Relaxed structures from a DFT study of these cases:
- HfI4 adsorbed on a full inhibitor layer of butanethiol (bound by BuSH → C4H9S* + ½ H2; 5.7 per nm²) on bare Ru(0001)
- the reaction [C4H9S]* + HfI4 → I* + [C4H9S]HfI3 at a full inhibitor layer of butanethiol (bound by BuSH → C4H9S* + ½ H2; 5.7 per nm²) on bare Ru(0001)
- HfI4 adsorbed on a full inhibitor layer of butanethiol (bound by BuSH → C4H9S* + ½ H2; 5.7 per nm²), less one molecule per cell, on bare Ru(0001)
- the reaction [C4H9S]* + HfI4 → I* + [C4H9S]HfI3 at a full inhibitor layer of butanethiol (bound by BuSH → C4H9S* + ½ H2; 5.7 per nm²), less one molecule per cell, on bare Ru(0001)
- the reaction HfI4 → HfI3* + I* at a full inhibitor layer of butanethiol (bound by BuSH → C4H9S* + ½ H2; 5.7 per nm²), less one molecule per cell, on bare Ru(0001)

They can include metastable forms and reference structures, such as a clean host or a free molecule. Learned potentials proposed many of the starting structures, and made any amorphous part.

A slab (C32H72Ru100S8), relaxed in r2SCAN+rVV10 with the first 50 atoms held:
212
Lattice="13.485 0 0 -6.7425 11.6784 0 0 0 27.5" pbc="T T F"
Ru 0 1.557 6
Ru 2.697 1.557 6
Ru 5.394 1.557 6
Ru 8.091 1.557 6
Ru 10.788 1.557 6
Ru -1.349 3.893 6
Ru 1.348 3.893 6
Ru 4.045 3.893 6
Ru 6.742 3.893 6
Ru 9.439 3.893 6
Ru -2.697 6.229 6
Ru 0 6.229 6
Ru 2.697 6.229 6
Ru 5.394 6.229 6
Ru 8.091 6.229 6
Ru -4.046 8.564 6
Ru -1.349 8.564 6
Ru 1.348 8.564 6
Ru 4.045 8.564 6
Ru 6.742 8.564 6
Ru -5.394 10.9 6
Ru -2.697 10.9 6
Ru 0 10.9 6
Ru 2.697 10.9 6
Ru 5.394 10.9 6
Ru 1.348 0.779 8.126
Ru 4.045 0.779 8.126
Ru 6.742 0.779 8.126
Ru 9.439 0.779 8.126
Ru 12.136 0.779 8.126
Ru 0 3.114 8.126
Ru 2.697 3.114 8.126
Ru 5.394 3.114 8.126
Ru 8.091 3.114 8.126
Ru 10.788 3.114 8.126
Ru -1.349 5.45 8.126
Ru 1.348 5.45 8.126
Ru 4.045 5.45 8.126
Ru 6.742 5.45 8.126
Ru 9.439 5.45 8.126
Ru -2.697 7.786 8.126
Ru 0 7.786 8.126
Ru 2.697 7.786 8.126
Ru 5.394 7.786 8.126
Ru 8.091 7.786 8.126
Ru -4.046 10.121 8.126
Ru -1.349 10.121 8.126
Ru 1.348 10.121 8.126
Ru 4.045 10.121 8.126
Ru 6.742 10.121 8.126
Ru 0.011 1.547 10.249
Ru 5.39 1.557 10.233
Ru 10.789 1.557 10.23
Ru -1.356 3.892 10.244
Ru -2.699 6.243 10.22
Ru -0.002 6.231 10.238
Ru 5.4 6.233 10.248
Ru -4.04 8.573 10.233
Ru 4.051 8.558 10.232
Ru -2.707 10.907 10.241
Ru -0.002 10.905 10.245
Ru 2.685 1.564 10.261
Ru 8.097 1.554 10.252
Ru 1.359 3.89 10.256
Ru 4.041 3.889 10.261
Ru 6.737 3.896 10.251
Ru 9.443 3.894 10.252
Ru 2.699 6.233 10.267
Ru 8.094 6.231 10.253
Ru -1.349 8.555 10.259
Ru 1.348 8.552 10.259
Ru 6.742 8.566 10.256
Ru -5.387 10.911 10.253
Ru 2.704 10.904 10.259
Ru 5.393 10.899 10.255
Ru 9.426 0.749 12.337
Ru 1.35 0.77 12.31
Ru 4.023 0.762 12.323
Ru 6.788 0.757 12.314
Ru 12.185 0.751 12.337
Ru 0.012 3.121 12.319
Ru 5.412 3.105 12.316
Ru 10.8 3.112 12.315
Ru 8.082 3.16 12.313
Ru 4.047 5.415 12.331
Ru 9.43 5.429 12.315
Ru -1.36 5.454 12.294
Ru 1.326 5.477 12.317
Ru 6.747 5.462 12.283
Ru -2.701 7.765 12.318
Ru 2.687 7.772 12.329
Ru 5.433 7.762 12.335
Ru 8.06 7.778 12.322
Ru -1.32 10.113 12.304
Ru 1.336 10.136 12.271
Ru 4.059 10.12 12.324
Ru -4.051 10.163 12.34
Ru 6.756 10.169 12.288
Ru 2.701 3.138 12.368
Ru 0.019 7.822 12.356
S 5.403 1.477 14.003
S 10.821 1.525 14.004
S 4.073 8.535 14.001
S -4.049 8.58 14.007
S -0.158 4.651 14.056
S 3.605 4.267 14.332
S 8.641 4.404 14.267
S -0.474 9.132 14.271
H 1.775 9.982 14.873
H 7.437 6.38 15.026
H 0.489 11.156 15.151
H 6.47 4.913 15.284
H 2.458 6.193 15.284
C 0.761 10.104 15.272
C 7.472 5.343 15.373
H 5.713 10.133 15.503
H -1.872 4.079 15.591
C 2.629 5.167 15.621
H -3.941 10.953 15.566
C -0.896 4.545 15.742
H 1.664 4.671 15.688
C 4.949 1.239 15.769
C 11.231 1.288 15.78
H 3.883 1.479 15.806
H -1.721 6.515 15.833
C 4.276 8.575 15.83
C -3.759 8.847 15.808
H 11.276 0.206 15.906
H 12.245 1.686 15.88
H -2.669 8.8 15.904
H 5.075 0.167 15.955
H 4.286 7.533 16.154
H 6.393 8.662 16.158
H 3.372 9.055 16.214
C 5.53 9.332 16.232
H -5.387 10.201 16.197
H -0.253 3.869 16.317
H -0.048 6.426 16.346
H -4.206 7.992 16.321
C -4.295 10.19 16.268
H 10.056 2.968 16.438
C -1.01 5.904 16.4
H 5.594 3.153 16.451
H 6.816 1.902 16.621
H 9.291 1.418 16.684
C 10.254 1.936 16.741
C 5.743 2.103 16.724
C 0.676 9.663 16.723
C 8.029 5.241 16.786
H 9.102 5.474 16.756
H 1.081 8.648 16.825
H 4.358 5.501 16.87
C 3.342 5.095 16.959
H -0.379 9.594 17.019
H 7.952 4.205 17.136
H 3.462 4.044 17.248
H 2.43 10.764 17.325
H 7.462 7.208 17.419
C 5.411 9.936 17.63
H 4.583 10.651 17.622
H 0.922 11.603 17.604
C -3.853 10.536 17.691
H -2.756 10.538 17.732
C 1.399 10.618 17.667
H 6.272 5.984 17.791
C 7.35 6.178 17.776
H 2.503 6.899 17.78
H 6.31 10.524 17.844
H -2.446 5.323 17.898
C -1.447 5.773 17.857
H -4.164 11.563 17.91
H 1.553 5.464 18.094
C 2.582 5.839 18.054
H -2.048 7.843 18.053
H 4.196 1.937 18.205
C 5.29 1.874 18.165
C 10.795 1.91 18.17
H 11.716 2.502 18.207
H 11.082 0.889 18.439
H -0.781 5.072 18.375
H 5.541 0.85 18.469
C -1.438 7.11 18.585
H -0.422 7.509 18.642
H 4.239 8.371 18.572
H -4.07 8.572 18.606
C 5.163 8.927 18.743
H 5.974 8.202 18.815
H -5.49 9.595 18.763
C -4.398 9.6 18.762
H 5.613 3.895 18.859
H 9.493 3.458 18.951
H 6.983 2.822 19.124
C 5.894 2.876 19.135
C 1.394 10.133 19.11
H 8.898 1.815 19.2
C 9.797 2.436 19.189
C 7.921 6.058 19.182
H 9.001 6.23 19.178
H 1.879 9.156 19.197
C 3.232 5.702 19.424
H 4.263 6.064 19.41
H 0.371 10.026 19.482
H 7.746 5.063 19.594
H -1.824 7.023 19.603
H 3.258 4.656 19.739
H 5.07 9.425 19.711
H -4.065 9.9 19.758
H 1.921 10.825 19.771
H 7.476 6.785 19.865
H 10.215 2.436 20.197
H 5.56 2.702 20.16
H 2.691 6.268 20.185

A slab (C32H72HfI4Ru100S8), relaxed in r2SCAN+rVV10 with the first 50 atoms held:
217
Lattice="13.485 0 0 -6.7425 11.6784 0 0 0 32.5" pbc="T T F"
Ru 0 1.557 6
Ru 2.697 1.557 6
Ru 5.394 1.557 6
Ru 8.091 1.557 6
Ru 10.788 1.557 6
Ru -1.349 3.893 6
Ru 1.348 3.893 6
Ru 4.045 3.893 6
Ru 6.742 3.893 6
Ru 9.439 3.893 6
Ru -2.697 6.229 6
Ru 0 6.229 6
Ru 2.697 6.229 6
Ru 5.394 6.229 6
Ru 8.091 6.229 6
Ru -4.046 8.564 6
Ru -1.349 8.564 6
Ru 1.348 8.564 6
Ru 4.045 8.564 6
Ru 6.742 8.564 6
Ru -5.394 10.9 6
Ru -2.697 10.9 6
Ru 0 10.9 6
Ru 2.697 10.9 6
Ru 5.394 10.9 6
Ru 1.348 0.779 8.126
Ru 4.045 0.779 8.126
Ru 6.742 0.779 8.126
Ru 9.439 0.779 8.126
Ru 12.136 0.779 8.126
Ru 0 3.114 8.126
Ru 2.697 3.114 8.126
Ru 5.394 3.114 8.126
Ru 8.091 3.114 8.126
Ru 10.788 3.114 8.126
Ru -1.349 5.45 8.126
Ru 1.348 5.45 8.126
Ru 4.045 5.45 8.126
Ru 6.742 5.45 8.126
Ru 9.439 5.45 8.126
Ru -2.697 7.786 8.126
Ru 0 7.786 8.126
Ru 2.697 7.786 8.126
Ru 5.394 7.786 8.126
Ru 8.091 7.786 8.126
Ru -4.046 10.121 8.126
Ru -1.349 10.121 8.126
Ru 1.348 10.121 8.126
Ru 4.045 10.121 8.126
Ru 6.742 10.121 8.126
Ru -0.019 1.548 10.247
Ru 2.695 1.569 10.245
Ru 5.383 1.556 10.239
Ru 8.101 1.565 10.238
Ru 9.447 3.882 10.25
Ru 0.006 6.22 10.223
Ru 2.684 6.222 10.231
Ru 5.4 6.248 10.21
Ru 8.086 6.238 10.238
Ru -4.045 8.567 10.235
Ru -1.348 8.554 10.24
Ru 1.344 8.568 10.245
Ru 4.047 8.576 10.221
Ru -5.393 10.892 10.243
Ru -2.708 10.905 10.246
Ru 0.002 10.909 10.241
Ru 5.371 10.882 10.24
Ru 10.785 1.561 10.265
Ru -1.348 3.888 10.266
Ru 1.36 3.89 10.26
Ru 4.043 3.895 10.256
Ru 6.739 3.896 10.25
Ru -2.683 6.224 10.267
Ru 6.737 8.573 10.254
Ru 2.717 10.902 10.29
Ru 1.364 0.768 12.263
Ru 4.044 0.768 12.315
Ru 6.755 0.789 12.292
Ru 12.127 0.779 12.31
Ru 0.001 3.063 12.324
Ru 5.407 3.102 12.315
Ru 8.093 3.148 12.324
Ru -1.3 5.44 12.322
Ru 1.343 5.498 12.276
Ru 4.051 5.467 12.281
Ru 6.766 5.469 12.297
Ru 9.428 5.453 12.289
Ru 2.65 7.736 12.288
Ru -2.686 7.77 12.315
Ru -0.006 7.799 12.314
Ru 5.432 7.756 12.297
Ru 8.088 7.801 12.313
Ru -4.049 10.13 12.321
Ru -1.346 10.105 12.299
Ru 1.311 10.113 12.314
Ru 6.744 10.177 12.329
Ru 9.418 0.79 12.353
Ru 2.707 3.204 12.43
Ru 10.828 3.156 12.41
Ru 4.001 10.169 12.589
S 5.422 1.459 14.03
S 4.027 8.29 13.966
S -4.035 8.541 14.034
S 7.903 4.655 14.125
S -0.091 9.278 14.116
S -1.669 4.265 14.312
S 3.592 4.488 14.303
S 3.429 11.618 14.368
I 1.408 2.06 14.593
Hf 11.939 1.702 14.879
I 6.619 10.623 15.029
H 1.322 4.972 15.116
H -2.328 6.392 15.079
H 5.863 4.689 15.379
C 2.334 5.238 15.446
H 2.437 6.321 15.359
H 2.034 10.005 15.404
H 9.988 5.167 15.591
C -2.44 5.416 15.55
H 0.129 7.377 15.562
C 6.88 4.407 15.655
H 6.045 7.606 15.748
H -1.469 8.133 15.666
C -0.395 8.325 15.697
H 1.445 11.633 15.677
C 5.67 0.969 15.783
H 6.923 3.331 15.819
C -4.35 8.382 15.845
C 4.074 8.371 15.79
C 2.321 10.992 15.752
H -1.169 11.558 15.767
H 8.049 8.306 15.917
H 6.711 1.229 16
H 4.286 9.418 15.98
H -3.92 7.422 16.136
H 3.071 8.123 16.145
H -4.135 10.484 16.257
I 9.696 2.536 16.413
H 4.886 6.474 16.414
C 5.169 7.53 16.4
H 3.699 1.304 16.59
H 4.753 2.708 16.644
H 7.318 6.227 16.723
C -3.846 9.527 16.703
C 4.732 1.622 16.774
H -2.753 9.518 16.76
H 2.433 3.658 16.909
C 2.619 4.736 16.858
C 7.408 5.149 16.861
C -1.728 5.286 16.883
H -0.831 5.906 16.853
H -0.314 10.08 16.946
H -1.381 4.258 17.015
H 8.468 4.935 16.974
C 0.017 9.037 16.972
H 1.107 9.06 17.044
H 3.684 4.871 17.08
C 2.921 10.993 17.164
H 3.852 11.568 17.191
H 3.202 9.977 17.445
I -0.336 1.619 17.649
H 0.73 5.271 17.694
H 5.682 9.118 17.747
C 5.509 8.037 17.804
C 1.784 5.433 17.923
H 1.961 6.515 17.876
H 8.366 0.823 18.002
H 7.935 9.507 17.986
H 6.674 3.604 18.147
C 6.689 4.698 18.132
H 5.64 5.015 18.096
H 9.993 5.046 18.052
C -2.578 5.636 18.1
H -2.884 6.687 18.075
H 6.457 7.596 18.119
C -4.467 9.399 18.095
C 5.143 1.257 18.199
H -0.258 7.294 18.181
C -0.543 8.345 18.213
H -1.635 8.366 18.177
H 5.062 0.173 18.325
H 6.203 1.495 18.34
C 1.998 11.512 18.266
H 1.128 10.866 18.356
H -4.295 8.387 18.482
H 3.487 8.19 18.613
H -4.138 11.438 18.709
C 4.452 7.738 18.858
H 4.293 6.664 18.96
H 3.242 1.819 19.087
C -3.962 10.43 19.088
C 4.311 1.977 19.249
H 4.49 3.053 19.207
C 2.053 4.911 19.327
H -2.891 10.313 19.275
H 1.757 3.863 19.404
C 7.345 5.196 19.414
C -1.877 5.311 19.413
H 7.453 6.284 19.42
H 10.312 0.606 19.534
H -1.629 4.247 19.452
H 8.341 4.766 19.529
H -0.947 5.869 19.534
C -0.07 8.935 19.535
H 3.112 4.979 19.588
H 1.02 8.904 19.618
C 2.732 11.586 19.597
H -0.379 9.977 19.652
H 4.753 8.126 19.833
H 3.137 10.609 19.88
H -4.478 10.342 20.045
H 1.491 5.474 20.074
H 4.554 1.634 20.256
H 6.758 4.916 20.29
H -2.516 5.544 20.269
H 8.812 0.238 20.4
H -0.485 8.371 20.372

A slab (C32H72Ru100S8), relaxed in r2SCAN+rVV10 with the first 50 atoms held:
212
Lattice="13.485 0 0 -6.7425 11.6784 0 0 0 27.5" pbc="T T F"
Ru 0 1.557 6
Ru 2.697 1.557 6
Ru 5.394 1.557 6
Ru 8.091 1.557 6
Ru 10.788 1.557 6
Ru -1.349 3.893 6
Ru 1.348 3.893 6
Ru 4.045 3.893 6
Ru 6.742 3.893 6
Ru 9.439 3.893 6
Ru -2.697 6.229 6
Ru 0 6.229 6
Ru 2.697 6.229 6
Ru 5.394 6.229 6
Ru 8.091 6.229 6
Ru -4.046 8.564 6
Ru -1.349 8.564 6
Ru 1.348 8.564 6
Ru 4.045 8.564 6
Ru 6.742 8.564 6
Ru -5.394 10.9 6
Ru -2.697 10.9 6
Ru 0 10.9 6
Ru 2.697 10.9 6
Ru 5.394 10.9 6
Ru 1.348 0.779 8.126
Ru 4.045 0.779 8.126
Ru 6.742 0.779 8.126
Ru 9.439 0.779 8.126
Ru 12.136 0.779 8.126
Ru 0 3.114 8.126
Ru 2.697 3.114 8.126
Ru 5.394 3.114 8.126
Ru 8.091 3.114 8.126
Ru 10.788 3.114 8.126
Ru -1.349 5.45 8.126
Ru 1.348 5.45 8.126
Ru 4.045 5.45 8.126
Ru 6.742 5.45 8.126
Ru 9.439 5.45 8.126
Ru -2.697 7.786 8.126
Ru 0 7.786 8.126
Ru 2.697 7.786 8.126
Ru 5.394 7.786 8.126
Ru 8.091 7.786 8.126
Ru -4.046 10.121 8.126
Ru -1.349 10.121 8.126
Ru 1.348 10.121 8.126
Ru 4.045 10.121 8.126
Ru 6.742 10.121 8.126
Ru 2.689 1.552 10.248
Ru 5.391 1.555 10.233
Ru 8.093 1.552 10.226
Ru 10.787 1.56 10.238
Ru -1.345 3.896 10.233
Ru 6.732 3.9 10.247
Ru 9.446 3.887 10.237
Ru 0.005 6.22 10.242
Ru 2.7 6.23 10.25
Ru 5.396 6.238 10.234
Ru 8.084 6.234 10.237
Ru -4.046 8.568 10.239
Ru 4.055 8.573 10.221
Ru 6.741 8.571 10.246
Ru -2.698 10.909 10.246
Ru 0.002 10.903 10.243
Ru 0.009 1.551 10.269
Ru 1.351 3.884 10.262
Ru 4.041 3.891 10.254
Ru -2.685 6.236 10.266
Ru -1.353 8.56 10.255
Ru 1.359 8.565 10.258
Ru -5.395 10.912 10.25
Ru 2.718 10.894 10.287
Ru 5.377 10.886 10.284
Ru 1.351 0.771 12.303
Ru 4.022 0.762 12.333
Ru 6.766 0.782 12.297
Ru 9.453 0.794 12.311
Ru 12.191 0.765 12.31
Ru 0.029 3.082 12.338
Ru 2.667 3.139 12.346
Ru 5.402 3.103 12.308
Ru 8.111 3.128 12.3
Ru 10.806 3.118 12.302
Ru 4.032 5.422 12.317
Ru 9.428 5.439 12.298
Ru -1.337 5.477 12.332
Ru 1.368 5.481 12.275
Ru 6.744 5.463 12.321
Ru -2.691 7.774 12.328
Ru 0.001 7.802 12.318
Ru 2.671 7.755 12.317
Ru 5.43 7.768 12.312
Ru 8.075 7.804 12.318
Ru -4.057 10.14 12.318
Ru -1.329 10.098 12.31
Ru 1.332 10.124 12.315
Ru 6.77 10.159 12.295
Ru 4.053 10.193 12.584
S 5.444 1.528 14.003
S -1.359 3.89 14.013
S 8.077 4.662 14.045
S 4.079 8.373 13.999
S -4.145 8.64 14.066
S -0.128 9.256 14.147
S 10.489 0.128 14.258
S 3.246 4.385 14.282
H 0.99 4.999 15.027
H 2.119 6.36 15.127
H -4.385 11.291 15.093
H 1.57 11.557 15.245
C 2.001 5.29 15.328
H -1.834 8.287 15.507
H -0.324 7.367 15.621
C 2.568 11.339 15.625
H 6.244 7.369 15.742
C -0.754 8.371 15.659
C -4.67 9.28 15.733
H 7.722 9.255 15.694
C 5.849 1.355 15.785
C -1.667 3.882 15.837
H 4.869 6.297 15.777
C 4.365 8.379 15.823
H 2.641 10.263 15.777
H 6.874 1.724 15.881
H 10.743 3.721 15.937
C 8.006 4.397 15.867
H 5.852 0.276 15.965
H 8.521 3.448 16.041
H 4.801 9.355 16.049
C -4.171 10.69 15.986
H 12.371 1.835 16.149
H 6.947 4.268 16.109
H -3.079 10.689 16.097
H -1.43 4.891 16.189
H 9.617 5.772 16.234
C 5.265 7.222 16.212
H 3.382 8.301 16.3
H 0.196 2.971 16.403
H 3.867 1.747 16.49
H 4.897 3.156 16.455
H -4.319 8.554 16.472
C -0.876 2.818 16.571
H 8.028 6.425 16.573
H 9.552 1.516 16.667
C 4.888 2.087 16.694
C 8.64 5.522 16.663
C 2.257 4.964 16.791
C 9.641 0.442 16.879
C -0.397 9.1 16.936
H -0.672 10.157 16.85
H 2.124 3.888 16.959
H 3.304 5.177 17.035
H 0.69 9.081 17.08
H -5.924 11.205 17.107
H 10.689 0.278 17.158
H 2.085 0.726 17.179
C -4.838 11.324 17.205
H 0.3 5.558 17.439
H 1.501 6.826 17.554
H 7.691 0.123 17.734
C 1.342 5.753 17.719
C 5.4 7.082 17.728
H 5.995 6.189 17.944
H 6.997 8.533 17.943
H -2.179 8.622 18.025
C 8.737 0.074 18.053
C -1.192 2.851 18.065
C 8.796 5.127 18.129
C 5.235 1.868 18.163
H 11.22 2.682 18.206
H 9.435 4.238 18.187
H 4.409 6.899 18.162
H -0.905 7.428 18.194
C -1.097 8.506 18.152
H 6.26 2.211 18.349
H 5.403 9.182 18.311
H 2.177 10.708 18.33
H 5.233 0.792 18.376
C 6.034 8.295 18.402
H 12.854 0.808 18.533
H -0.989 3.856 18.456
H 7.822 4.827 18.533
C -4.368 10.766 18.541
H -3.098 6.51 18.617
H -4.55 9.692 18.621
H -3.293 10.926 18.67
H 0.669 1.974 18.751
C -0.408 1.824 18.869
H 4.278 3.658 18.922
H 8.771 7.136 18.945
H 8.729 2.02 19.005
H 3.249 2.227 18.953
C 9.394 6.238 18.979
C 4.273 2.58 19.103
C 1.547 5.42 19.19
C 8.947 0.978 19.259
H 1.376 4.357 19.378
H -0.827 10.238 19.431
H -4.878 11.248 19.379
H 2.568 5.648 19.506
H 6.202 8.119 19.466
C -0.656 9.158 19.455
H 9.981 0.936 19.611
H 0.413 9.001 19.627
H 0.866 5.987 19.829
H -0.642 1.885 19.934
H 9.488 5.938 20.025
H 8.298 0.697 20.091
H 4.535 2.413 20.15
H -1.197 8.753 20.312

A slab (C28H63IRu100S7), relaxed in r2SCAN+rVV10 with the first 50 atoms held:
199
Lattice="13.485 0 0 -6.7425 11.6784 0 0 0 32.5" pbc="T T F"
Ru 0 1.557 6
Ru 2.697 1.557 6
Ru 5.394 1.557 6
Ru 8.091 1.557 6
Ru 10.788 1.557 6
Ru -1.349 3.893 6
Ru 1.348 3.893 6
Ru 4.045 3.893 6
Ru 6.742 3.893 6
Ru 9.439 3.893 6
Ru -2.697 6.229 6
Ru 0 6.229 6
Ru 2.697 6.229 6
Ru 5.394 6.229 6
Ru 8.091 6.229 6
Ru -4.046 8.564 6
Ru -1.349 8.564 6
Ru 1.348 8.564 6
Ru 4.045 8.564 6
Ru 6.742 8.564 6
Ru -5.394 10.9 6
Ru -2.697 10.9 6
Ru 0 10.9 6
Ru 2.697 10.9 6
Ru 5.394 10.9 6
Ru 1.348 0.779 8.126
Ru 4.045 0.779 8.126
Ru 6.742 0.779 8.126
Ru 9.439 0.779 8.126
Ru 12.136 0.779 8.126
Ru 0 3.114 8.126
Ru 2.697 3.114 8.126
Ru 5.394 3.114 8.126
Ru 8.091 3.114 8.126
Ru 10.788 3.114 8.126
Ru -1.349 5.45 8.126
Ru 1.348 5.45 8.126
Ru 4.045 5.45 8.126
Ru 6.742 5.45 8.126
Ru 9.439 5.45 8.126
Ru -2.697 7.786 8.126
Ru 0 7.786 8.126
Ru 2.697 7.786 8.126
Ru 5.394 7.786 8.126
Ru 8.091 7.786 8.126
Ru -4.046 10.121 8.126
Ru -1.349 10.121 8.126
Ru 1.348 10.121 8.126
Ru 4.045 10.121 8.126
Ru 6.742 10.121 8.126
Ru 8.104 1.54 10.233
Ru 5.393 1.556 10.238
Ru 10.773 1.557 10.244
Ru -1.349 3.893 10.236
Ru 6.731 3.897 10.25
Ru 9.445 3.886 10.241
Ru 2.699 6.226 10.249
Ru 5.394 6.242 10.239
Ru 8.081 6.233 10.24
Ru -4.045 8.568 10.238
Ru 4.047 8.57 10.231
Ru 5.389 10.9 10.243
Ru 0.004 1.565 10.259
Ru 2.695 1.557 10.26
Ru 1.353 3.889 10.256
Ru 4.045 3.891 10.259
Ru -2.685 6.228 10.274
Ru 0.003 6.22 10.252
Ru -1.345 8.559 10.257
Ru 1.348 8.555 10.254
Ru 6.737 8.562 10.266
Ru -5.387 10.906 10.259
Ru -2.697 10.909 10.251
Ru -0.001 10.904 10.25
Ru 2.7 10.906 10.257
Ru 1.355 0.788 12.314
Ru 4.028 0.758 12.332
Ru 6.78 0.779 12.314
Ru 9.433 0.786 12.298
Ru 12.107 0.757 12.296
Ru 0.005 3.113 12.323
Ru 5.4 3.105 12.317
Ru 8.116 3.112 12.31
Ru 10.79 3.092 12.312
Ru 2.662 3.15 12.335
Ru 4.04 5.43 12.315
Ru 6.759 5.45 12.323
Ru 9.432 5.447 12.301
Ru -1.342 5.477 12.338
Ru 1.374 5.473 12.281
Ru -2.687 7.774 12.327
Ru 0.009 7.805 12.328
Ru 2.691 7.777 12.314
Ru 5.416 7.771 12.333
Ru 8.084 7.794 12.318
Ru -4.038 10.135 12.32
Ru -1.324 10.095 12.32
Ru 1.359 10.14 12.316
Ru 4.035 10.129 12.311
Ru 6.739 10.145 12.292
S 5.427 1.503 14.011
S -1.385 3.849 14.039
S -4.097 8.601 14.035
S 8.038 4.61 14.07
S 3.979 8.612 14.056
S -0.108 9.26 14.173
S 3.217 4.437 14.26
I 13.402 0.041 14.598
H 2.108 6.464 14.997
H 1.066 5.048 15.259
C 2.085 5.43 15.353
H -1.751 8.046 15.408
H 3.741 10.473 15.529
H 6.293 4.104 15.578
H -0.148 7.331 15.614
C -0.705 8.27 15.637
H 11.359 2.296 15.66
C -1.89 3.36 15.747
C 3.638 9.4 15.707
C 5.788 1.201 15.787
C 7.331 4.395 15.756
C -4.597 8.781 15.801
H 7.796 8.751 15.763
H -4.301 10.906 15.805
H 5.753 0.114 15.895
H 6.825 1.522 15.914
H 10.672 3.913 15.941
H 2.587 9.181 15.909
H 7.006 6.492 15.993
H 7.873 3.566 16.22
H -4.242 7.885 16.314
H 4.734 2.965 16.414
H 0.13 3.2 16.436
H 5.6 8.899 16.388
C -4.118 10.054 16.467
H 3.844 1.481 16.647
C 7.439 5.666 16.568
H -3.037 10.018 16.632
C 4.842 1.921 16.726
H 8.498 5.903 16.719
C -0.819 3.627 16.782
C 2.617 5.322 16.772
H 3.688 5.559 16.76
C 4.582 8.923 16.793
H -0.668 4.709 16.872
H -0.947 10.014 16.871
C -0.54 9 16.953
H 2.536 4.284 17.12
H 4.335 7.894 17.082
H 0.524 9.122 17.186
H 1.969 7.28 17.371
H 7.552 10.191 17.601
C 1.906 6.252 17.746
H 4.923 10.83 17.716
H 1.934 0.729 17.812
H 5.664 5.429 17.751
H 0.842 6.002 17.767
C -4.855 10.248 17.792
C 6.739 5.552 17.918
H -2.303 8.17 17.863
H 12.208 1.95 18.039
C 4.548 9.845 18.016
H 2.467 10.479 17.953
C -1.173 3.036 18.143
C -1.239 8.28 18.103
C 5.344 1.868 18.167
H 6.372 2.249 18.196
H -0.842 7.264 18.196
H 6.699 7.686 18.287
H 7.073 4.644 18.434
H 5.404 0.824 18.498
H 11.333 3.41 18.459
H -4.619 9.417 18.467
C -4.533 11.573 18.463
C 3.164 9.992 18.638
H -3.465 11.657 18.674
H 4.45 3.727 18.822
C 6.995 6.767 18.798
H 5.248 9.462 18.766
H 0.861 3.018 18.897
H 2.748 9.016 18.899
H 8.056 6.857 19.041
H 3.447 2.313 19.128
C 4.477 2.677 19.122
C -0.13 3.362 19.203
C 2.481 6.173 19.153
H 3.535 6.467 19.162
H 1.672 0.01 19.407
H -0.066 4.44 19.369
C -1.082 9.023 19.423
H -1.523 10.021 19.359
H 2.419 5.155 19.543
H 3.2 10.591 19.55
H 6.441 6.71 19.738
H -0.026 9.145 19.678
H 1.947 6.829 19.845
H 4.855 2.631 20.145
H -0.367 2.891 20.159
H -1.569 8.495 20.245
